Relaxed crystal structures

In3WO6 (P2/c), relaxed in r2SCAN:
{"group": "P2/c", "cell": {"a": 13.018, "b": 3.401, "c": 5.883, "beta": 98.55}, "sites": [["In", "2e", 0, 0.1344, 0.25], ["In", "4g", 0.2536, 0.2507, 0.003], ["W", "2f", 0.5, 0.7501, 0.25], ["O", "4g", 0.174, 0.2514, 0.3096], ["O", "4g", 0.3347, 0.2496, 0.6962], ["O", "4g", 0.4599, 0.2501, 0.4035]]}

In3WO6 (P4mm), relaxed in r2SCAN:
{"group": "P4mm", "cell": {"a": 3.877, "c": 31.944}, "sites": [["W", "1a", 0, 0, 0], ["W", "1a", 0, 0, 0.13], ["W", "1a", 0, 0, 0.8805], ["O", "2c", 0.5, 0, 0.005], ["O", "2c", 0.5, 0, 0.1274], ["O", "2c", 0.5, 0, 0.8839], ["O", "1a", 0, 0, 0.0673], ["O", "1a", 0, 0, 0.9444], ["O", "1a", 0, 0, 0.1875], ["O", "1a", 0, 0, 0.8234], ["In", "1b", 0.5, 0.5, 0.0653], ["In", "1a", 0, 0, 0.2502], ["In", "1a", 0, 0, 0.7608], ["O", "2c", 0.5, 0, 0.2788], ["O", "2c", 0.5, 0, 0.7323], ["In", "1b", 0.5, 0.5, 0.3115], ["In", "1b", 0.5, 0.5, 0.6995], ["In", "1b", 0.5, 0.5, 0.3989], ["In", "1b", 0.5, 0.5, 0.6121], ["O", "2c", 0.5, 0, 0.4301], ["O", "2c", 0.5, 0, 0.5809], ["In", "1a", 0, 0, 0.4619], ["In", "1a", 0, 0, 0.5491]]}

In3WO6 (Ia-3d), relaxed in r2SCAN:
{"group": "Ia-3d", "cell": {"a": 13.322}, "sites": [["W", "16a", 0, 0, 0], ["In", "24c", 0.125, 0, 0.25], ["In", "24d", 0.375, 0, 0.25], ["O", "96h", -0.0325, 0.0445, 0.1344]]}

In3WO6 (Cm), relaxed in r2SCAN:
{"group": "Cm", "cell": {"a": 5.506, "b": 5.499, "c": 75.333, "beta": 89.98}, "sites": [["W", "2a", 0.025, 0, 0], ["W", "2a", 0.0248, 0, 0.0545], ["W", "2a", 0.0945, 0, 0.95], ["W", "2a", 0.0934, 0, 0.1045], ["W", "2a", 0.1036, 0, 0.9003], ["W", "2a", 0.1024, 0, 0.1542], ["W", "2a", 0.1075, 0, 0.8507], ["O", "4b", 0.2803, 0.2517, 0.0012], ["O", "4b", 0.2801, 0.2517, 0.0533], ["O", "4b", 0.3034, 0.2471, 0.9509], ["O", "4b", 0.3021, 0.2472, 0.1036], ["O", "4b", 0.3107, 0.2466, 0.901], ["O", "4b", 0.3098, 0.2466, 0.1534], ["O", "4b", 0.3146, 0.2466, 0.8514], ["O", "2a", 0.0357, 0, 0.0272], ["O", "2a", 0.0394, 0, 0.9758], ["O", "2a", 0.0389, 0, 0.0786], ["O", "2a", 0.0464, 0, 0.9258], ["O", "2a", 0.0454, 0, 0.1287], ["O", "2a", 0.0491, 0, 0.8761], ["O", "2a", 0.0457, 0, 0.1783], ["O", "2a", 0.0504, 0, 0.8265], ["In", "2a", 0.5211, 0, 0.0272], ["In", "2a", -0.0016, 0, 0.2045], ["In", "2a", -0.0059, 0, 0.8004], ["In", "2a", 0.4992, 0, 0.2304], ["In", "2a", 0.4953, 0, 0.7746], ["In", "2a", 0.4987, 0, 0.2673], ["In", "2a", 0.495, 0, 0.7376], ["In", "2a", -0.0014, 0, 0.2939], ["In", "2a", -0.0048, 0, 0.7111], ["In", "2a", -0.0014, 0, 0.3308], ["In", "2a", -0.0043, 0, 0.6742], ["In", "2a", 0.4985, 0, 0.3573], ["In", "2a", 0.4959, 0, 0.6477], ["In", "2a", 0.4983, 0, 0.3941], ["In", "2a", 0.4964, 0, 0.6108], ["In", "2a", -0.0018, 0, 0.4207], ["In", "2a", -0.0034, 0, 0.5843], ["In", "2a", -0.0021, 0, 0.4575], ["In", "2a", -0.0029, 0, 0.5475], ["In", "2a", 0.4977, 0, 0.4841], ["In", "2a", 0.4973, 0, 0.5209], ["O", "4b", 0.2494, 0.2505, 0.2166], ["O", "4b", 0.2454, 0.2506, 0.7883], ["O", "4b", 0.2486, 0.25, 0.2804], ["O", "4b", 0.2451, 0.25, 0.7246], ["O", "4b", 0.2485, 0.25, 0.3439], ["O", "4b", 0.2458, 0.25, 0.6611], ["O", "4b", 0.2483, 0.25, 0.4074], ["O", "4b", 0.2465, 0.25, 0.5976], ["O", "4b", 0.2478, 0.25, 0.4708], ["O", "4b", 0.2472, 0.25, 0.5342]]}

In3WO6 (C2221), relaxed in r2SCAN:
{"group": "C222_1", "cell": {"a": 90.65, "b": 5.217, "c": 4.779}, "sites": [["In", "4a", 0.2543, 0.5, 0.5], ["W", "4a", 0.2766, 0, 0.5], ["In", "4a", 0.2871, 0.5, 0], ["In", "4a", 0.3093, 0, 0], ["W", "4a", 0.3198, 0.5, 0.5], ["In", "4a", 0.342, 0, 0.5], ["In", "4a", 0.3507, 0.5, 0], ["W", "4a", 0.373, 0, 0], ["In", "4a", 0.3835, 0.5, 0.5], ["In", "4a", 0.4055, 0, 0.5], ["W", "4a", 0.4164, 0.5, 0], ["In", "4a", 0.4376, 0, 0], ["In", "4a", 0.4487, 0.5, 0.5], ["In", "4a", 0.4686, 0, 0], ["In", "4a", 0.4878, 0, 0.5], ["In", "4a", 0.4885, 0.5, 0], ["O", "8c", 0.2605, 0.1656, 0.2817], ["O", "8c", 0.2736, 0.6991, 0.2811], ["O", "8c", 0.2903, 0.1424, 0.2487], ["O", "8c", 0.3061, 0.6424, 0.2486], ["O", "8c", 0.3227, 0.1991, 0.2811], ["O", "8c", 0.3359, 0.6655, 0.2817], ["O", "8c", 0.3569, 0.1656, 0.2184], ["O", "8c", 0.37, 0.6993, 0.2192], ["O", "8c", 0.3867, 0.1424, 0.251], ["O", "8c", 0.4025, 0.641, 0.2508], ["O", "8c", 0.4194, 0.1932, 0.2186], ["O", "8c", 0.432, 0.6581, 0.2269]]}

In3WO6 (R-3), relaxed in r2SCAN:
{"group": "R-3", "cell": {"a": 5.377, "c": 41.765}, "sites": [["In", "6c", 0, 0, 0.0328], ["In", "6c", 0, 0, 0.1411], ["In", "6c", "2/3", "1/3", 0.0785], ["W", "6c", "1/3", "2/3", 0.0852], ["O", "18f", 0.3342, -0.0353, 0.0554], ["O", "18f", 0.3565, 0.3823, 0.1076]]}

In3WO6 (Amm2), no spin, relaxed in r2SCAN:
{"group": "Amm2", "cell": {"a": 3.804, "b": 175.392, "c": 3.926}, "sites": [["In", "4d", 0, 0.0079, 0], ["In", "4d", 0, 0.0468, 0.0003], ["In", "4d", 0, 0.0626, 0.0008], ["In", "4d", 0, 0.1014, 0.0016], ["In", "4d", 0, 0.1173, 0.0024], ["In", "4d", 0, 0.1559, 0.003], ["In", "4e", 0.5, 0.0194, 0.5], ["In", "4e", 0.5, 0.0352, 0.5003], ["In", "4e", 0.5, 0.0741, 0.5008], ["In", "4e", 0.5, 0.0899, 0.5015], ["In", "4e", 0.5, 0.1288, 0.5024], ["In", "4e", 0.5, 0.1446, 0.504], ["W", "4d", 0, 0.1776, 0.1085], ["W", "4d", 0, 0.1991, 0.0982], ["W", "4d", 0, 0.2206, 0.0789], ["W", "4d", 0, 0.2425, 0.0141], ["O", "4d", 0, 0.0134, 0.5], ["O", "4d", 0, 0.0413, 0.5003], ["O", "4d", 0, 0.0681, 0.5008], ["O", "4d", 0, 0.096, 0.5015], ["O", "4d", 0, 0.1229, 0.5024], ["O", "4d", 0, 0.1508, 0.5047], ["O", "4d", 0, 0.1671, 0.0487], ["O", "4d", 0, 0.1779, 0.555], ["O", "4d", 0, 0.1886, 0.0486], ["O", "4d", 0, 0.1996, 0.5449], ["O", "4d", 0, 0.2104, 0.0418], ["O", "4d", 0, 0.2216, 0.5271], ["O", "4d", 0, 0.2325, 0.0229], ["O", "4d", 0, 0.2451, 0.5151], ["O", "4e", 0.5, 0.0139, 0], ["O", "4e", 0.5, 0.0408, 0.0002], ["O", "4e", 0.5, 0.0686, 0.0008], ["O", "4e", 0.5, 0.0955, 0.0015], ["O", "4e", 0.5, 0.1234, 0.0025], ["O", "4e", 0.5, 0.1503, 0.0038], ["O", "4e", 0.5, 0.1779, 0.0579], ["O", "4e", 0.5, 0.1994, 0.0451], ["O", "4e", 0.5, 0.2212, 0.0244], ["O", "4e", 0.5, 0.2431, 0.0133]]}

In3WO6 (P2/m), relaxed in r2SCAN:
{"group": "P2/m", "cell": {"a": 86.471, "b": 3.77, "c": 3.954, "beta": 91.27}, "sites": [["W", "2m", 0.0151, 0, 0.2556], ["W", "2m", 0.0595, 0, 0.3499], ["W", "2m", 0.1029, 0, 0.2529], ["W", "2m", 0.1462, 0, 0.4145], ["O", "2m", 0.0101, 0, 0.7542], ["O", "2n", 0.0137, 0.5, 0.2535], ["O", "2m", 0.0355, 0, 0.2766], ["O", "2m", 0.0577, 0, 0.7922], ["O", "2n", 0.0582, 0.5, 0.2879], ["O", "2m", 0.0802, 0, 0.3117], ["O", "2m", 0.102, 0, 0.8109], ["O", "2n", 0.1025, 0.5, 0.3116], ["O", "2m", 0.1242, 0, 0.326], ["O", "2m", 0.1456, 0, 0.8559], ["O", "2n", 0.1466, 0.5, 0.3588], ["O", "2m", 0.1678, 0, 0.3503], ["In", "2n", 0.1831, 0.5, 0.3477], ["O", "2n", 0.192, 0.5, 0.8523], ["O", "2m", 0.1979, 0, 0.3548], ["In", "2m", 0.2067, 0, 0.8591], ["In", "2m", 0.2388, 0, 0.8743], ["O", "2n", 0.2513, 0.5, 0.8803], ["O", "2m", 0.2497, 0, 0.3796], ["In", "2n", 0.2622, 0.5, 0.3856], ["In", "2n", 0.2942, 0.5, 0.4009], ["O", "2n", 0.3052, 0.5, 0.9062], ["O", "2m", 0.3067, 0, 0.407], ["In", "2m", 0.3177, 0, 0.9123], ["In", "2m", 0.3497, 0, 0.9276], ["O", "2n", 0.3622, 0.5, 0.9336], ["O", "2m", 0.3606, 0, 0.4329], ["In", "2n", 0.3731, 0.5, 0.4389], ["In", "2n", 0.4051, 0.5, 0.4543], ["O", "2n", 0.4161, 0.5, 0.9596], ["O", "2m", 0.4176, 0, 0.4603], ["In", "2m", 0.4285, 0, 0.9656], ["In", "2m", 0.4606, 0, 0.981], ["O", "2n", 0.473, 0.5, 0.987], ["O", "2m", 0.4715, 0, 0.4863], ["In", "2n", 0.484, 0.5, 0.4923]]}

In3WO6 (Pm), relaxed in r2SCAN:
{"group": "Pm", "cell": {"a": 86.46, "b": 3.77, "c": 3.961, "beta": 91.25}, "sites": [["W", "1a", -0.1452, 0, 0.675], ["W", "1a", -0.1152, 0, 0.1886], ["W", "1a", -0.0706, 0, 0.2807], ["W", "1a", -0.0267, 0, 0.1865], ["W", "1a", 0.0169, 0, 0.3353], ["W", "1a", 0.0603, 0, 0.2209], ["W", "1a", 0.1035, 0, 0.3808], ["W", "1a", 0.1468, 0, 0.2523], ["O", "1a", -0.1665, 0, 0.6665], ["O", "1a", -0.1405, 0, 0.1779], ["O", "1b", -0.1453, 0.5, 0.6751], ["O", "1a", -0.1207, 0, 0.6868], ["O", "1b", -0.1167, 0.5, 0.1867], ["O", "1a", -0.0949, 0, 0.2084], ["O", "1a", -0.0725, 0, 0.7228], ["O", "1b", -0.0724, 0.5, 0.2182], ["O", "1a", -0.0501, 0, 0.2445], ["O", "1a", -0.028, 0, 0.7445], ["O", "1b", -0.0281, 0.5, 0.2464], ["O", "1a", -0.0059, 0, 0.2519], ["O", "1a", 0.016, 0, 0.7755], ["O", "1b", 0.0159, 0.5, 0.2754], ["O", "1a", 0.0379, 0, 0.2836], ["O", "1a", 0.0597, 0, 0.7805], ["O", "1b", 0.0597, 0.5, 0.2794], ["O", "1a", 0.0816, 0, 0.2976], ["O", "1a", 0.1032, 0, 0.8206], ["O", "1b", 0.1034, 0.5, 0.3225], ["O", "1a", 0.1251, 0, 0.3204], ["O", "1a", 0.1464, 0, 0.8114], ["O", "1b", 0.1474, 0.5, 0.3093], ["O", "1a", 0.1685, 0, 0.339], ["In", "1b", 0.1837, 0.5, 0.3565], ["O", "1b", 0.1925, 0.5, 0.8603], ["O", "1a", 0.1986, 0, 0.3637], ["In", "1a", 0.2072, 0, 0.8677], ["In", "1a", 0.2393, 0, 0.8834], ["O", "1b", 0.2519, 0.5, 0.8894], ["O", "1a", 0.2503, 0, 0.3886], ["In", "1b", 0.2627, 0.5, 0.3945], ["In", "1b", 0.2947, 0.5, 0.4098], ["O", "1b", 0.3057, 0.5, 0.9151], ["O", "1a", 0.3073, 0, 0.4158], ["In", "1a", 0.3181, 0, 0.921], ["In", "1a", 0.3501, 0, 0.9362], ["O", "1b", 0.3627, 0.5, 0.9422], ["O", "1a", 0.3611, 0, 0.4415], ["In", "1b", 0.3735, 0.5, 0.4474], ["In", "1b", 0.4056, 0.5, 0.4626], ["O", "1b", 0.4165, 0.5, 0.9678], ["O", "1a", 0.4181, 0, 0.4686], ["In", "1a", 0.4289, 0, 0.9738], ["In", "1a", 0.461, 0, 0.9889], ["O", "1b", 0.4735, 0.5, 0.9949], ["O", "1a", 0.472, 0, 0.4942], ["In", "1b", 0.4844, 0.5, 0.5001], ["In", "1b", -0.1829, 0.5, -0.341], ["O", "1b", -0.1915, 0.5, -0.8451], ["O", "1a", -0.1971, 0, -0.3478], ["In", "1a", -0.2063, 0, -0.8522], ["In", "1a", -0.2385, 0, -0.8677], ["O", "1b", -0.2509, 0.5, -0.8736], ["O", "1a", -0.2493, 0, -0.3728], ["In", "1b", -0.2619, 0.5, -0.3788], ["In", "1b", -0.294, 0.5, -0.3943], ["O", "1b", -0.3048, 0.5, -0.8994], ["O", "1a", -0.3063, 0, -0.4002], ["In", "1a", -0.3173, 0, -0.9054], ["In", "1a", -0.3494, 0, -0.9208], ["O", "1b", -0.3618, 0.5, -0.9267], ["O", "1a", -0.3602, 0, -0.4259], ["In", "1b", -0.3728, 0.5, -0.4319], ["In", "1b", -0.4048, 0.5, -0.4473], ["O", "1b", -0.4156, 0.5, -0.9524], ["O", "1a", -0.4172, 0, -0.4532], ["In", "1a", -0.4282, 0, -0.9584], ["In", "1a", -0.4602, 0, -0.9736], ["O", "1b", -0.4726, 0.5, -0.9795], ["O", "1a", -0.471, 0, -0.4788], ["In", "1b", -0.4836, 0.5, -0.4848]]}

In3WO6 (P-1), relaxed in r2SCAN:
{"group": "P-1", "cell": {"a": 5.501, "b": 7.498, "c": 7.598, "alpha": 85.59, "beta": 68.98, "gamma": 78.98}, "sites": [["In", "2i", 0.0162, 0.1006, 0.1406], ["In", "2i", 0.0535, 0.5471, 0.1976], ["In", "2i", 0.4399, 0.7102, 0.2224], ["W", "2i", 0.3754, 0.1761, 0.3965], ["O", "2i", 0.0643, 0.2989, 0.3732], ["O", "2i", 0.1711, 0.3386, 0.9862], ["O", "2i", 0.2779, 0.9867, 0.5942], ["O", "2i", 0.3317, 0.3322, 0.5984], ["O", "2i", 0.3579, 0.9986, 0.2258], ["O", "2i", 0.3837, 0.7095, 0.7791]]}

InO (P63/mmc), no spin, relaxed in r2SCAN:
{"group": "P6_3/mmc", "cell": {"a": 3.699, "c": 11.133}, "sites": [["In", "4f", "1/3", "2/3", 0.124], ["O", "4f", "1/3", "2/3", 0.5765]]}

In3WO6 (P-1), relaxed in r2SCAN+rVV10:
{"group": "P-1", "cell": {"a": 5.478, "b": 7.45, "c": 7.574, "alpha": 84.92, "beta": 68.24, "gamma": 78.91}, "sites": [["In", "2i", 0.0225, 0.0987, 0.1376], ["In", "2i", 0.0516, 0.5475, 0.1964], ["In", "2i", 0.4331, 0.7084, 0.229], ["W", "2i", 0.3761, 0.1771, 0.3947], ["O", "2i", 0.06, 0.2982, 0.3764], ["O", "2i", 0.1755, 0.3392, 0.9851], ["O", "2i", 0.2751, 0.9862, 0.5949], ["O", "2i", 0.3355, 0.3338, 0.5953], ["O", "2i", 0.364, 0.9988, 0.2233], ["O", "2i", 0.3811, 0.7059, 0.784]]}
